Relaxed structures from a DFT study of these cases:
- a 2-atom Al cluster on 4H-SiC(0001), with one H on each top Si atom
- a single Al adatom on 4H-SiC(0001), with one H on each top Si atom
- a 3-atom Al cluster on 4H-SiC(0001), with one H on each top Si atom
- a 4-atom Al cluster on 4H-SiC(0001), with one H on each top Si atom
- a 5-atom Al cluster on 4H-SiC(0001), with one H on each top Si atom
- a 6-atom Al cluster on 4H-SiC(0001), with one H on each top Si atom

They can include metastable forms and reference structures, such as a clean host or a free molecule. Learned potentials proposed many of the starting structures, and made any amorphous part.

A slab (Al4C48H24Si48), relaxed in r2SCAN+rVV10 with the first 36 atoms held:
124
Lattice="10.6518 0 0 -5.3259 9.2248 0 0 0 29.3" pbc="T T F"
H 0 0 2
H 5.326 0 2
H 2.663 1.537 2
H 7.989 1.537 2
H 0 3.075 2
H 5.326 3.075 2
H -2.663 4.612 2
H 2.663 4.612 2
H 0 6.15 2
H 5.326 6.15 2
H -2.663 7.687 2
H 2.663 7.687 2
C 0 0 3.098
C 5.326 0 3.098
C 2.663 1.537 3.098
C 7.989 1.537 3.098
C 0 3.075 3.098
C 5.326 3.075 3.098
C -2.663 4.612 3.098
C 2.663 4.612 3.098
C 0 6.15 3.098
C 5.326 6.15 3.098
C -2.663 7.687 3.098
C 2.663 7.687 3.098
Si 3.551 0 3.729
Si 8.876 0 3.729
Si 0.888 1.537 3.729
Si 6.214 1.537 3.729
Si -1.775 3.075 3.729
Si 3.551 3.075 3.729
Si 0.888 4.612 3.729
Si 6.214 4.612 3.729
Si -1.775 6.15 3.729
Si 3.551 6.15 3.729
Si -4.438 7.687 3.729
Si 0.888 7.687 3.729
C 3.551 0 5.617
C 8.877 0 5.617
C 0.888 1.537 5.617
C 6.214 1.537 5.617
C -1.775 3.075 5.617
C 3.551 3.075 5.617
C 0.888 4.612 5.617
C 6.214 4.612 5.617
C -1.775 6.15 5.617
C 3.551 6.15 5.617
C -4.438 7.687 5.617
C 0.888 7.687 5.617
Si 0 0 6.245
Si 5.326 0 6.246
Si 2.664 1.538 6.245
Si 7.989 1.538 6.245
Si 0 3.075 6.245
Si 5.326 3.075 6.246
Si -2.663 4.612 6.246
Si 2.663 4.612 6.246
Si 0 6.15 6.246
Si 5.326 6.149 6.245
Si -2.662 7.687 6.245
Si 2.663 7.687 6.245
C 0 0 8.13
C 5.326 0 8.128
C 2.664 1.538 8.129
C 7.988 1.538 8.129
C 0 3.076 8.129
C 5.326 3.075 8.129
C -2.663 4.612 8.129
C 2.664 4.612 8.129
C 0 6.149 8.128
C 5.326 6.149 8.129
C -2.662 7.687 8.129
C 2.662 7.687 8.129
Si 1.779 0 8.759
Si 7.101 0 8.765
Si -0.889 1.54 8.759
Si 4.44 1.537 8.765
Si 1.776 3.075 8.765
Si 7.101 3.076 8.764
Si -0.888 4.613 8.765
Si 4.438 4.612 8.765
Si -3.55 6.149 8.765
Si 1.775 6.149 8.764
Si -0.886 7.687 8.765
Si 4.437 7.684 8.759
C 1.78 0 10.656
C 7.101 0 10.656
C -0.89 1.541 10.656
C 4.44 1.537 10.655
C 1.776 3.075 10.655
C 7.101 3.076 10.654
C -0.888 4.612 10.657
C 4.438 4.613 10.657
C -3.55 6.149 10.656
C 1.775 6.149 10.654
C -0.886 7.687 10.655
C 4.436 7.684 10.656
Si 0 0 11.213
Si 5.326 0 11.276
Si 2.667 1.542 11.278
Si 7.983 1.539 11.278
Si 0.003 3.078 11.277
Si 5.327 3.075 11.276
Si -2.663 4.612 11.277
Si 2.663 4.613 11.276
Si 5.329 6.147 11.277
Si 0.001 6.15 11.275
Si -2.659 7.683 11.278
Si 2.657 7.686 11.278
H 0.002 0.004 12.755
H 5.325 -0.001 12.766
H 2.662 1.537 12.767
H 7.99 1.542 12.767
H 0 3.066 12.767
H 5.328 3.073 12.765
H 2.661 4.613 12.766
H 7.987 4.611 12.766
H 0.002 6.152 12.765
H 5.327 6.159 12.768
H -2.662 7.687 12.767
H 2.663 7.681 12.766
Al 5.29 9.216 14.695
Al -3.237 9.106 16.042
Al 3.182 9.085 16.057
Al 5.306 9.002 17.442

A slab (Al4C48H24Si48), relaxed in r2SCAN+rVV10 with the first 36 atoms held:
124
Lattice="10.6518 0 0 -5.3259 9.2248 0 0 0 29.3" pbc="T T F"
H 0 0 2
H 5.326 0 2
H 2.663 1.537 2
H 7.989 1.537 2
H 0 3.075 2
H 5.326 3.075 2
H -2.663 4.612 2
H 2.663 4.612 2
H 0 6.15 2
H 5.326 6.15 2
H -2.663 7.687 2
H 2.663 7.687 2
C 0 0 3.098
C 5.326 0 3.098
C 2.663 1.537 3.098
C 7.989 1.537 3.098
C 0 3.075 3.098
C 5.326 3.075 3.098
C -2.663 4.612 3.098
C 2.663 4.612 3.098
C 0 6.15 3.098
C 5.326 6.15 3.098
C -2.663 7.687 3.098
C 2.663 7.687 3.098
Si 3.551 0 3.729
Si 8.876 0 3.729
Si 0.888 1.537 3.729
Si 6.214 1.537 3.729
Si -1.775 3.075 3.729
Si 3.551 3.075 3.729
Si 0.888 4.612 3.729
Si 6.214 4.612 3.729
Si -1.775 6.15 3.729
Si 3.551 6.15 3.729
Si -4.438 7.687 3.729
Si 0.888 7.687 3.729
C 3.551 0 5.616
C 8.877 0 5.616
C 0.888 1.537 5.617
C 6.214 1.537 5.617
C -1.775 3.075 5.617
C 3.551 3.075 5.617
C 0.888 4.612 5.617
C 6.214 4.612 5.617
C -1.775 6.15 5.617
C 3.551 6.15 5.617
C -4.438 7.687 5.617
C 0.888 7.687 5.617
Si 0 0 6.245
Si 5.326 0 6.246
Si 2.663 1.537 6.245
Si 7.989 1.538 6.246
Si 0 3.075 6.245
Si 5.327 3.075 6.245
Si -2.663 4.612 6.246
Si 2.663 4.612 6.244
Si 0 6.15 6.245
Si 5.327 6.15 6.245
Si -2.663 7.687 6.246
Si 2.663 7.688 6.245
C 0 0 8.128
C 5.326 0 8.128
C 2.663 1.536 8.128
C 7.989 1.538 8.128
C 0 3.075 8.129
C 5.327 3.075 8.129
C -2.662 4.612 8.129
C 2.663 4.612 8.13
C 5.327 6.15 8.129
C 0 6.15 8.129
C -2.663 7.687 8.128
C 2.663 7.688 8.128
Si 7.101 0.001 8.764
Si -0.888 1.537 8.765
Si 4.439 1.537 8.764
Si 1.774 3.072 8.759
Si 7.103 3.075 8.765
Si -0.888 4.612 8.765
Si 4.442 4.612 8.761
Si -3.549 6.15 8.765
Si 1.774 6.153 8.759
Si -0.888 7.688 8.765
Si 4.439 7.688 8.764
Si -3.551 9.223 8.764
C 7.1 0.002 10.653
C -0.887 1.537 10.657
C 4.439 1.537 10.655
C 1.774 3.071 10.655
C 7.102 3.075 10.655
C -0.888 4.612 10.656
C 4.441 4.612 10.659
C -3.55 6.149 10.656
C 1.774 6.153 10.655
C -0.887 7.687 10.657
C 4.439 7.688 10.655
C -3.551 9.223 10.653
Si 2.662 4.612 11.219
Si 0.001 -0.001 11.275
Si 5.327 0 11.275
Si 2.664 1.531 11.276
Si 7.989 1.537 11.275
Si -0.003 3.075 11.276
Si 5.329 3.071 11.278
Si -2.664 4.612 11.276
Si -0.003 6.15 11.277
Si 5.329 6.154 11.278
Si -2.663 7.687 11.275
Si 2.665 7.694 11.276
H 5.328 0.002 12.766
H 2.659 1.531 12.764
H 7.987 1.535 12.764
H 0.008 3.079 12.767
H 5.328 3.076 12.768
H -2.664 4.612 12.765
H 2.645 4.613 12.761
H 0.007 6.146 12.767
H 5.325 6.149 12.768
H -2.664 7.69 12.764
H 2.66 7.694 12.764
H -5.324 9.223 12.765
Al 2.808 4.609 14.716
Al 3.456 2.521 15.967
Al 3.194 6.735 16.007
Al 3.681 4.637 17.349

A slab (Al4C48H24Si48), relaxed in PBEsol with the first 36 atoms held:
124
Lattice="10.6518 0 0 -5.3259 9.2248 0 0 0 29.3" pbc="T T F"
H 0 0 2
H 5.326 0 2
H 2.663 1.537 2
H 7.989 1.537 2
H 0 3.075 2
H 5.326 3.075 2
H -2.663 4.612 2
H 2.663 4.612 2
H 0 6.15 2
H 5.326 6.15 2
H -2.663 7.687 2
H 2.663 7.687 2
C 0 0 3.098
C 5.326 0 3.098
C 2.663 1.537 3.098
C 7.989 1.537 3.098
C 0 3.075 3.098
C 5.326 3.075 3.098
C -2.663 4.612 3.098
C 2.663 4.612 3.098
C 0 6.15 3.098
C 5.326 6.15 3.098
C -2.663 7.687 3.098
C 2.663 7.687 3.098
Si 3.551 0 3.729
Si 8.876 0 3.729
Si 0.888 1.537 3.729
Si 6.214 1.537 3.729
Si -1.775 3.075 3.729
Si 3.551 3.075 3.729
Si 0.888 4.612 3.729
Si 6.214 4.612 3.729
Si -1.775 6.15 3.729
Si 3.551 6.15 3.729
Si -4.438 7.687 3.729
Si 0.888 7.687 3.729
C 3.551 0 5.618
C 8.877 0 5.617
C 0.888 1.537 5.617
C 6.214 1.537 5.617
C -1.775 3.075 5.617
C 3.551 3.075 5.617
C 0.888 4.612 5.617
C 6.214 4.612 5.617
C 3.551 6.15 5.618
C -1.775 6.15 5.617
C -4.438 7.687 5.618
C 0.888 7.687 5.618
Si 0 -0.001 6.246
Si 5.327 0 6.248
Si 2.663 1.538 6.247
Si 7.989 1.537 6.245
Si 0.001 3.075 6.245
Si 5.326 3.075 6.247
Si -2.663 4.613 6.246
Si 2.663 4.612 6.248
Si 0 6.15 6.247
Si 5.326 6.15 6.247
Si -2.662 7.688 6.247
Si 2.663 7.687 6.248
C 0 -0.001 8.133
C 5.327 0 8.133
C 2.664 1.538 8.133
C 7.989 1.537 8.131
C 0.001 3.075 8.131
C 5.326 3.075 8.132
C -2.663 4.613 8.132
C 2.663 4.611 8.133
C 5.325 6.15 8.132
C 0 6.15 8.132
C -2.662 7.688 8.132
C 2.663 7.687 8.133
Si 1.778 0.001 8.767
Si 7.101 -0.001 8.77
Si -0.888 1.538 8.761
Si 4.441 1.537 8.768
Si 1.776 3.075 8.77
Si 7.101 3.076 8.765
Si -0.888 4.613 8.765
Si 4.438 4.612 8.77
Si 1.774 6.148 8.768
Si -3.551 6.152 8.767
Si -0.887 7.687 8.769
Si 4.437 7.686 8.767
C 1.778 0.002 10.663
C -0.888 1.539 10.656
C 4.444 1.537 10.658
C 1.777 3.074 10.668
C 7.101 3.077 10.661
C -0.889 4.613 10.66
C 4.439 4.612 10.66
C 1.773 6.145 10.658
C -3.553 6.155 10.659
C -0.887 7.687 10.66
C 4.435 7.686 10.664
C 1.776 9.223 10.667
Si -0.001 0.003 11.242
Si 5.324 0 11.286
Si 2.672 1.538 11.285
Si 7.992 1.537 11.256
Si -0.001 3.073 11.259
Si 5.325 3.075 11.285
Si -2.666 4.618 11.266
Si 2.665 4.614 11.286
Si 5.326 6.147 11.285
Si 0.001 6.151 11.285
Si -2.661 7.687 11.284
Si 2.658 7.68 11.286
H -0.001 0.01 12.78
H 5.331 0.001 12.79
H 2.666 1.549 12.794
H 8.011 1.656 12.816
H -0.113 3.115 12.819
H 5.331 3.075 12.787
H -2.65 4.592 12.794
H 2.661 4.609 12.79
H -0.002 6.145 12.787
H 5.326 6.152 12.787
H -2.666 7.695 12.786
H 2.651 7.689 12.794
Al 8.111 0.709 14.571
Al 0.682 2.532 14.575
Al -1.826 3.21 14.593
Al 5.334 9.183 14.708

A slab (Al4C48H24Si48), relaxed in rev-vdW-DF2 with the first 36 atoms held:
124
Lattice="10.6518 0 0 -5.3259 9.2248 0 0 0 29.3" pbc="T T F"
H 0 0 2
H 5.326 0 2
H 2.663 1.537 2
H 7.989 1.537 2
H 0 3.075 2
H 5.326 3.075 2
H -2.663 4.612 2
H 2.663 4.612 2
H 0 6.15 2
H 5.326 6.15 2
H -2.663 7.687 2
H 2.663 7.687 2
C 0 0 3.098
C 5.326 0 3.098
C 2.663 1.537 3.098
C 7.989 1.537 3.098
C 0 3.075 3.098
C 5.326 3.075 3.098
C -2.663 4.612 3.098
C 2.663 4.612 3.098
C 0 6.15 3.098
C 5.326 6.15 3.098
C -2.663 7.687 3.098
C 2.663 7.687 3.098
Si 3.551 0 3.729
Si 8.876 0 3.729
Si 0.888 1.537 3.729
Si 6.214 1.537 3.729
Si -1.775 3.075 3.729
Si 3.551 3.075 3.729
Si 0.888 4.612 3.729
Si 6.214 4.612 3.729
Si -1.775 6.15 3.729
Si 3.551 6.15 3.729
Si -4.438 7.687 3.729
Si 0.888 7.687 3.729
C 3.551 0 5.624
C 8.877 0 5.625
C 0.888 1.537 5.625
C 6.214 1.537 5.624
C -1.775 3.075 5.624
C 3.551 3.075 5.624
C 0.888 4.612 5.624
C 6.214 4.613 5.624
C 3.551 6.15 5.624
C -1.775 6.15 5.624
C -4.438 7.687 5.624
C 0.888 7.687 5.624
Si 0 0 6.26
Si 5.327 0 6.26
Si 2.663 1.537 6.26
Si 7.989 1.537 6.259
Si 0.001 3.075 6.258
Si 5.326 3.075 6.259
Si -2.663 4.613 6.258
Si 2.663 4.612 6.26
Si 0 6.15 6.259
Si 5.326 6.15 6.259
Si -2.663 7.688 6.259
Si 2.663 7.687 6.26
C 5.327 -0.001 8.15
C 5.326 3.076 8.149
C -2.663 4.613 8.149
C 2.663 4.611 8.149
C 0 6.15 8.149
C 5.325 6.15 8.149
C -2.663 7.688 8.149
C 0 0 8.152
C 2.664 1.537 8.151
C 7.989 1.537 8.151
C 0.001 3.075 8.151
C 2.663 7.687 8.151
Si 1.778 0 8.792
Si -0.888 1.538 8.787
Si 4.441 1.538 8.79
Si 1.777 3.075 8.792
Si 7.1 3.076 8.788
Si -0.887 4.614 8.787
Si 4.438 4.613 8.791
Si 1.774 6.148 8.79
Si -3.552 6.152 8.788
Si -0.888 7.688 8.791
Si 4.437 7.686 8.791
Si 1.775 9.223 8.792
C 1.778 0.001 10.695
C -0.889 1.541 10.693
C 4.442 1.538 10.684
C 1.778 3.074 10.696
C 7.099 3.077 10.69
C -0.888 4.616 10.689
C 4.438 4.614 10.687
C 1.773 6.147 10.684
C -3.553 6.155 10.686
C -0.888 7.688 10.687
C 4.436 7.686 10.695
C 1.775 9.222 10.696
Si -0.001 0.002 11.289
Si 5.322 0 11.319
Si 2.672 1.537 11.322
Si 7.986 1.538 11.295
Si 0.002 3.079 11.295
Si 5.321 3.076 11.32
Si -2.666 4.618 11.296
Si 2.665 4.616 11.319
Si 5.326 6.147 11.321
Si 0.002 6.154 11.32
Si -2.66 7.685 11.322
Si 2.659 7.68 11.322
H 0 0 12.82
H 2.68 1.54 12.822
H 7.986 1.596 12.834
H -0.047 3.11 12.834
H 5.32 3.078 12.818
H -2.66 4.609 12.817
H 2.668 4.618 12.819
H 5.333 6.142 12.821
H 0.001 6.156 12.818
H -2.658 7.673 12.823
H 2.653 7.673 12.822
H -0.007 9.224 12.819
Al 10.578 0.104 14.835
Al 7.994 0.861 14.77
Al 0.594 2.71 14.767
Al -1.966 3.426 14.807

A slab (Al4C48H24Si48), relaxed in PBEsol with the first 36 atoms held:
124
Lattice="10.6518 0 0 -5.3259 9.2248 0 0 0 29.3" pbc="T T F"
H 0 0 2
H 5.326 0 2
H 2.663 1.537 2
H 7.989 1.537 2
H 0 3.075 2
H 5.326 3.075 2
H -2.663 4.612 2
H 2.663 4.612 2
H 0 6.15 2
H 5.326 6.15 2
H -2.663 7.687 2
H 2.663 7.687 2
C 0 0 3.098
C 5.326 0 3.098
C 2.663 1.537 3.098
C 7.989 1.537 3.098
C 0 3.075 3.098
C 5.326 3.075 3.098
C -2.663 4.612 3.098
C 2.663 4.612 3.098
C 0 6.15 3.098
C 5.326 6.15 3.098
C -2.663 7.687 3.098
C 2.663 7.687 3.098
Si 3.551 0 3.729
Si 8.876 0 3.729
Si 0.888 1.537 3.729
Si 6.214 1.537 3.729
Si -1.775 3.075 3.729
Si 3.551 3.075 3.729
Si 0.888 4.612 3.729
Si 6.214 4.612 3.729
Si -1.775 6.15 3.729
Si 3.551 6.15 3.729
Si -4.438 7.687 3.729
Si 0.888 7.687 3.729
C 3.551 0 5.617
C 8.877 0 5.618
C 0.888 1.537 5.618
C 6.214 1.537 5.617
C -1.775 3.075 5.617
C 3.551 3.075 5.617
C 0.888 4.612 5.617
C 6.214 4.612 5.617
C -1.775 6.15 5.617
C 3.551 6.15 5.617
C -4.438 7.687 5.618
C 0.888 7.687 5.617
Si 0 0 6.246
Si 5.327 0 6.247
Si 2.664 1.538 6.246
Si 7.989 1.538 6.247
Si 0 3.075 6.247
Si 5.326 3.075 6.247
Si -2.662 4.612 6.248
Si 2.664 4.612 6.248
Si 0 6.149 6.247
Si 5.326 6.149 6.247
Si -2.662 7.687 6.246
Si 2.663 7.687 6.247
C 0 0 8.133
C 5.327 0 8.131
C 2.664 1.538 8.131
C 7.988 1.538 8.132
C 0.001 3.076 8.132
C 5.326 3.075 8.131
C -2.662 4.612 8.132
C 2.664 4.612 8.132
C 0 6.149 8.131
C 5.327 6.149 8.132
C -2.662 7.686 8.131
C 2.662 7.687 8.132
Si 1.781 0 8.761
Si 7.101 0 8.769
Si -0.89 1.541 8.761
Si 4.44 1.537 8.768
Si 1.776 3.075 8.769
Si 7.101 3.076 8.768
Si -0.887 4.613 8.769
Si 4.438 4.611 8.769
Si -3.55 6.149 8.769
Si 1.775 6.148 8.768
Si -0.886 7.687 8.768
Si 4.436 7.684 8.761
C 1.782 0 10.659
C 7.102 0 10.662
C -0.891 1.542 10.66
C 4.44 1.537 10.659
C 1.776 3.075 10.661
C 7.101 3.076 10.658
C -0.887 4.612 10.662
C 4.438 4.612 10.662
C -3.55 6.15 10.661
C 1.775 6.148 10.659
C -0.886 7.688 10.659
C 4.435 7.682 10.661
Si 0.001 0 11.197
Si 5.326 0 11.281
Si 2.668 1.542 11.284
Si 7.982 1.539 11.286
Si 0.004 3.078 11.283
Si 5.327 3.074 11.28
Si -2.663 4.612 11.282
Si 2.663 4.613 11.282
Si 5.33 6.146 11.283
Si 0.001 6.15 11.28
Si -2.658 7.682 11.284
Si 2.656 7.686 11.287
H 0.015 0.002 12.754
H 5.324 0.001 12.784
H 2.657 1.525 12.789
H 7.998 1.539 12.789
H -0.002 3.055 12.787
H 5.327 3.071 12.782
H 2.661 4.613 12.784
H 7.987 4.612 12.784
H 0.002 6.154 12.783
H 5.325 6.164 12.787
H -2.669 7.699 12.788
H 2.671 7.686 12.79
Al 5.271 9.223 14.589
Al 2.079 0.012 15.956
Al 8.473 0.009 15.959
Al 10.604 0.067 17.328

A slab (Al4C48H24Si48), relaxed in rev-vdW-DF2 with the first 36 atoms held:
124
Lattice="10.6518 0 0 -5.3259 9.2248 0 0 0 29.3" pbc="T T F"
H 0 0 2
H 5.326 0 2
H 2.663 1.537 2
H 7.989 1.537 2
H 0 3.075 2
H 5.326 3.075 2
H -2.663 4.612 2
H 2.663 4.612 2
H 0 6.15 2
H 5.326 6.15 2
H -2.663 7.687 2
H 2.663 7.687 2
C 0 0 3.098
C 5.326 0 3.098
C 2.663 1.537 3.098
C 7.989 1.537 3.098
C 0 3.075 3.098
C 5.326 3.075 3.098
C -2.663 4.612 3.098
C 2.663 4.612 3.098
C 0 6.15 3.098
C 5.326 6.15 3.098
C -2.663 7.687 3.098
C 2.663 7.687 3.098
Si 3.551 0 3.729
Si 8.876 0 3.729
Si 0.888 1.537 3.729
Si 6.214 1.537 3.729
Si -1.775 3.075 3.729
Si 3.551 3.075 3.729
Si 0.888 4.612 3.729
Si 6.214 4.612 3.729
Si -1.775 6.15 3.729
Si 3.551 6.15 3.729
Si -4.438 7.687 3.729
Si 0.888 7.687 3.729
C 3.551 0 5.624
C 8.877 0 5.625
C 0.888 1.537 5.625
C 6.214 1.537 5.624
C -1.775 3.075 5.624
C 3.551 3.075 5.624
C 0.888 4.612 5.624
C 6.214 4.612 5.624
C -1.775 6.15 5.624
C 3.551 6.15 5.624
C -4.438 7.687 5.625
C 0.888 7.687 5.624
Si 0 0 6.258
Si 5.327 0 6.259
Si 2.664 1.538 6.259
Si 7.989 1.538 6.259
Si 0 3.075 6.259
Si 5.326 3.075 6.259
Si -2.662 4.612 6.26
Si 2.663 4.612 6.26
Si 0 6.149 6.26
Si 5.326 6.149 6.259
Si -2.662 7.687 6.259
Si 2.663 7.687 6.259
C 5.327 0 8.149
C 2.664 1.538 8.15
C 7.988 1.538 8.15
C 5.326 3.075 8.148
C -2.662 4.612 8.149
C 2.663 4.612 8.149
C 0 6.149 8.149
C -2.662 7.686 8.15
C 2.662 7.687 8.15
C 0 0 8.151
C 0 3.075 8.15
C 5.326 6.149 8.15
Si 1.78 0 8.785
Si 7.101 0 8.792
Si -0.89 1.54 8.784
Si 4.44 1.537 8.79
Si 1.776 3.075 8.791
Si 7.1 3.076 8.79
Si -0.888 4.613 8.792
Si 4.438 4.611 8.791
Si -3.55 6.149 8.791
Si 1.775 6.148 8.79
Si -0.886 7.687 8.79
Si 4.436 7.684 8.785
C 1.782 0 10.69
C 7.101 0 10.691
C -0.891 1.542 10.69
C 4.441 1.537 10.687
C 1.776 3.075 10.69
C 7.101 3.077 10.686
C -0.888 4.612 10.691
C 4.438 4.611 10.69
C -3.55 6.149 10.689
C 1.775 6.147 10.687
C -0.885 7.687 10.688
C 4.435 7.682 10.691
Si 0 0 11.241
Si 5.326 0 11.317
Si 2.669 1.543 11.32
Si 7.981 1.54 11.32
Si 0.003 3.078 11.32
Si 5.327 3.074 11.316
Si -2.663 4.611 11.317
Si 2.663 4.613 11.317
Si 0.001 6.15 11.316
Si 5.329 6.144 11.318
Si -2.657 7.682 11.32
Si 2.656 7.685 11.32
H 0.006 0.002 12.79
H 5.324 0.001 12.817
H 2.668 1.537 12.818
H 7.987 1.548 12.818
H -0.001 3.063 12.819
H 5.329 3.072 12.815
H 2.662 4.614 12.817
H 7.986 4.61 12.817
H 0.002 6.152 12.816
H 5.326 6.157 12.818
H -2.661 7.688 12.818
H 2.663 7.678 12.818
Al 5.308 9.211 14.657
Al 2.123 0.031 16.032
Al 8.494 0.042 16.027
Al -0.019 0.112 17.428

A slab (Al5C48H24Si48, net moment 1 μB), relaxed in r2SCAN+rVV10 with the first 36 atoms held:
125
Lattice="10.6518 0 0 -5.3259 9.2248 0 0 0 29.3" pbc="T T F"
H 0 0 2
H 5.326 0 2
H 2.663 1.537 2
H 7.989 1.537 2
H 0 3.075 2
H 5.326 3.075 2
H -2.663 4.612 2
H 2.663 4.612 2
H 0 6.15 2
H 5.326 6.15 2
H -2.663 7.687 2
H 2.663 7.687 2
C 0 0 3.098
C 5.326 0 3.098
C 2.663 1.537 3.098
C 7.989 1.537 3.098
C 0 3.075 3.098
C 5.326 3.075 3.098
C -2.663 4.612 3.098
C 2.663 4.612 3.098
C 0 6.15 3.098
C 5.326 6.15 3.098
C -2.663 7.687 3.098
C 2.663 7.687 3.098
Si 3.551 0 3.729
Si 8.876 0 3.729
Si 0.888 1.537 3.729
Si 6.214 1.537 3.729
Si -1.775 3.075 3.729
Si 3.551 3.075 3.729
Si 0.888 4.612 3.729
Si 6.214 4.612 3.729
Si -1.775 6.15 3.729
Si 3.551 6.15 3.729
Si -4.438 7.687 3.729
Si 0.888 7.687 3.729
C 3.55 0 5.617
C 8.876 0 5.617
C 0.887 1.537 5.617
C 6.213 1.537 5.618
C -1.776 3.074 5.617
C 3.551 3.075 5.618
C 0.888 4.612 5.618
C 6.213 4.612 5.618
C -1.776 6.149 5.617
C 3.551 6.15 5.618
C -4.439 7.687 5.617
C 0.888 7.687 5.617
Si 2.662 1.537 6.245
Si 7.988 1.536 6.246
Si -0.001 3.074 6.245
Si 5.325 3.074 6.246
Si 2.663 4.612 6.246
Si 7.988 4.61 6.245
Si -0.001 6.148 6.245
Si 5.326 6.149 6.245
Si -2.664 7.686 6.244
Si 2.662 7.686 6.245
Si -0.001 9.223 6.245
Si 5.325 9.224 6.245
C 2.662 1.537 8.13
C 7.987 1.535 8.131
C -0.001 3.073 8.13
C 5.325 3.074 8.132
C 2.662 4.611 8.131
C 7.988 4.61 8.13
C -0.001 6.147 8.13
C 5.324 6.149 8.13
C -2.664 7.686 8.129
C 2.661 7.685 8.131
C -0.001 9.223 8.13
C 5.324 9.224 8.129
Si 4.437 1.535 8.763
Si 9.762 1.536 8.763
Si 1.773 3.073 8.763
Si 7.099 3.073 8.765
Si -0.889 4.61 8.765
Si 4.437 4.61 8.765
Si 1.773 6.147 8.766
Si 7.1 6.147 8.761
Si -0.888 7.684 8.762
Si 4.436 7.685 8.762
Si -3.552 9.223 8.761
Si 1.774 9.222 8.766
C 4.437 1.535 10.658
C 9.763 1.537 10.656
C 1.773 3.074 10.657
C 7.1 3.074 10.66
C -0.889 4.611 10.659
C 4.437 4.611 10.661
C 1.774 6.148 10.66
C 7.099 6.148 10.653
C -0.887 7.686 10.653
C 4.437 7.686 10.654
C -3.552 9.223 10.653
C 1.775 9.224 10.66
Si 10.651 0 11.272
Si 2.661 1.537 11.265
Si 7.99 1.537 11.277
Si -0.002 3.074 11.275
Si 5.325 3.074 11.276
Si -2.664 4.613 11.274
Si 2.661 4.612 11.276
Si -0.002 6.15 11.276
Si 5.326 6.152 11.268
Si -2.662 7.686 11.268
Si 2.663 7.686 11.275
Si -0.001 9.222 11.273
H 2.661 1.54 12.766
H 7.993 1.535 12.77
H 0.003 3.07 12.768
H 5.319 3.071 12.77
H -2.668 4.619 12.768
H 2.661 4.605 12.77
H -0.005 6.153 12.769
H 5.326 6.159 12.768
H -2.659 7.68 12.759
H 2.67 7.686 12.768
H -0.008 9.222 12.768
H 5.321 9.221 12.763
Al 2.388 2.058 15.506
Al 5.152 6.993 15.68
Al 0.906 0.038 15.759
Al -2.931 6.943 15.838
Al -1.659 9.057 15.756

A slab (Al5C48H24Si48, net moment 1 μB), relaxed in r2SCAN+rVV10 with the first 36 atoms held:
125
Lattice="10.6518 0 0 -5.3259 9.2248 0 0 0 29.3" pbc="T T F"
H 0 0 2
H 5.326 0 2
H 2.663 1.537 2
H 7.989 1.537 2
H 0 3.075 2
H 5.326 3.075 2
H -2.663 4.612 2
H 2.663 4.612 2
H 0 6.15 2
H 5.326 6.15 2
H -2.663 7.687 2
H 2.663 7.687 2
C 0 0 3.098
C 5.326 0 3.098
C 2.663 1.537 3.098
C 7.989 1.537 3.098
C 0 3.075 3.098
C 5.326 3.075 3.098
C -2.663 4.612 3.098
C 2.663 4.612 3.098
C 0 6.15 3.098
C 5.326 6.15 3.098
C -2.663 7.687 3.098
C 2.663 7.687 3.098
Si 3.551 0 3.729
Si 8.876 0 3.729
Si 0.888 1.537 3.729
Si 6.214 1.537 3.729
Si -1.775 3.075 3.729
Si 3.551 3.075 3.729
Si 0.888 4.612 3.729
Si 6.214 4.612 3.729
Si -1.775 6.15 3.729
Si 3.551 6.15 3.729
Si -4.438 7.687 3.729
Si 0.888 7.687 3.729
C 3.55 -0.001 5.617
C 8.876 -0.001 5.618
C 0.887 1.536 5.617
C 6.213 1.537 5.617
C -1.775 3.074 5.617
C 3.55 3.075 5.617
C 0.888 4.611 5.617
C 6.214 4.612 5.617
C -1.775 6.149 5.617
C 3.55 6.149 5.618
C -4.439 7.687 5.617
C 0.887 7.687 5.617
Si 2.662 1.536 6.245
Si 7.988 1.536 6.246
Si 0 3.073 6.246
Si 5.325 3.074 6.246
Si 2.662 4.611 6.246
Si 7.988 4.61 6.245
Si 0 6.148 6.245
Si 5.325 6.148 6.246
Si -2.664 7.685 6.245
Si 2.662 7.686 6.246
Si -0.001 9.223 6.245
Si 5.324 9.223 6.246
C 2.661 1.535 8.13
C 7.987 1.535 8.132
C -0.001 3.071 8.131
C 5.324 3.073 8.131
C 2.662 4.609 8.131
C 7.988 4.609 8.13
C -0.001 6.147 8.13
C 5.324 6.147 8.13
C -2.664 7.685 8.129
C 2.662 7.685 8.131
C -0.001 9.223 8.13
C 5.324 9.222 8.13
Si 4.436 1.535 8.763
Si 9.762 1.534 8.768
Si 1.774 3.072 8.766
Si 7.099 3.072 8.766
Si -0.889 4.608 8.763
Si 4.436 4.61 8.767
Si 1.774 6.147 8.765
Si 7.099 6.146 8.762
Si -0.889 7.684 8.763
Si 4.436 7.684 8.767
Si -3.553 9.221 8.763
Si 1.774 9.221 8.765
C 4.437 1.535 10.656
C 9.763 1.535 10.661
C 1.774 3.072 10.661
C 7.1 3.073 10.661
C -0.889 4.609 10.657
C 4.437 4.61 10.661
C 1.774 6.148 10.659
C 7.099 6.147 10.653
C -0.889 7.685 10.655
C 4.438 7.685 10.66
C -3.553 9.223 10.653
C 1.775 9.222 10.658
Si 2.662 1.533 11.268
Si 7.988 1.535 11.278
Si -0.002 3.074 11.278
Si 5.324 3.073 11.277
Si -2.664 4.614 11.268
Si 2.662 4.611 11.277
Si -0.001 6.148 11.27
Si 5.327 6.149 11.277
Si -2.666 7.686 11.272
Si 2.663 7.686 11.278
Si -5.326 9.223 11.278
Si -0.001 9.223 11.269
H 5.323 0.002 12.765
H 2.666 1.525 12.768
H 7.983 1.535 12.771
H -0.002 3.079 12.771
H 5.323 3.068 12.77
H -2.662 4.623 12.768
H 2.659 4.61 12.77
H -0.005 6.144 12.765
H 5.334 6.147 12.769
H -2.673 7.685 12.76
H 2.657 7.685 12.77
H -5.318 9.223 12.771
Al 3.091 1.008 15.604
Al -2.516 5.315 15.626
Al -0.18 6.429 15.655
Al -0.036 8.905 15.672
Al -2.542 7.783 16.055
